Relaxed point defects in Y5Pt2In4 (Pbam)

Each is one defect in a periodic cell, named by the atoms that it adds and removes. Nearby atoms may have rearranged, and its site needn't be the most stable one. Unless it was free, the lattice is the bulk crystal's, which may come from another functional.

One Pt vacancy (In32Pt15Y40), relaxed in r2SCAN:
87
Lattice="0 8.0724 -7.3152 0 16.1448 0 18.1838 16.1448 -14.6304" pbc="T T T"
In 16.955 29.946 -20.117
In 16.937 38.012 -20.117
Y 14.178 22.261 -18.286
Y 18.163 24.215 -18.287
Y 16.649 27.322 -18.291
Y 14.186 30.341 -18.29
Y 16.65 35.398 -18.285
Pt 14.616 19.978 -16.455
In 16.949 21.874 -16.456
Pt 12.652 24.014 -16.46
In 15.467 24.839 -16.458
Pt 14.616 28.05 -16.463
In 11.807 28.873 -16.469
In 16.949 29.946 -16.462
Pt 12.652 32.086 -16.458
In 15.467 32.911 -16.46
In 11.807 20.8 -16.45
Y 13.092 18.224 -14.628
Y 16.649 19.25 -14.628
Y 14.186 22.268 -14.628
Y 10.626 23.275 -14.627
Y 13.089 26.301 -14.634
Y 16.65 27.325 -14.634
Y 9.118 28.234 -14.631
Y 14.178 30.334 -14.632
Y 10.622 31.347 -14.628
Y 18.163 32.287 -14.631
In 7.855 14.428 -12.802
Pt 12.652 15.94 -12.802
In 15.466 16.764 -12.802
In 10.309 17.826 -12.802
Pt 14.617 19.981 -12.802
In 11.801 20.794 -12.802
In 7.835 22.497 -12.802
Pt 12.658 24.014 -12.802
In 15.471 24.848 -12.802
In 10.336 25.895 -12.802
Pt 14.619 28.046 -12.802
In 11.817 28.87 -12.802
Y 5.09 14.092 -10.957
Y 10.622 15.202 -10.975
Y 7.503 17.051 -10.996
Y 13.092 18.224 -10.975
Y 9.094 20.165 -10.967
Y 5.076 22.146 -10.975
Y 10.626 23.275 -10.977
Y 7.565 25.144 -10.976
Y 13.089 26.301 -10.969
Y 9.118 28.234 -10.972
In 6.393 11.499 -9.158
In 7.857 14.446 -9.155
In 10.318 17.819 -9.159
Pt 3.579 12.321 -9.149
In 2.708 15.542 -9.149
Pt 5.527 16.358 -9.141
In 6.393 19.572 -9.13
Pt 3.579 20.393 -9.139
In 7.857 22.518 -9.133
In 2.708 23.615 -9.139
Pt 5.527 24.43 -9.147
In 10.318 25.891 -9.129
Y 4.008 10.041 -7.352
Y 7.503 8.978 -7.292
Y 9.094 12.092 -7.321
Y 1.544 13.042 -7.311
Y 5.076 14.074 -7.313
Y 7.565 17.072 -7.312
Y 4.018 18.12 -7.3
Y 1.542 21.121 -7.314
Y 5.09 22.165 -7.331
In 2.706 7.489 -5.486
In 1.258 10.401 -5.486
In 6.379 11.501 -5.486
Pt 3.575 12.277 -5.486
In 2.707 15.548 -5.486
Pt 5.527 16.346 -5.486
In 1.246 18.499 -5.486
In 6.401 19.593 -5.486
Pt 3.589 20.433 -5.486
Y 1.542 4.976 -3.659
Y 1.544 13.042 -3.662
Y 0.005 16.149 -3.654
Y 4.018 18.12 -3.673
Y 4.008 10.041 -3.621
In 1.247 2.345 -1.823
In 1.247 10.418 -1.834
Y 0.005 8.077 -0.003
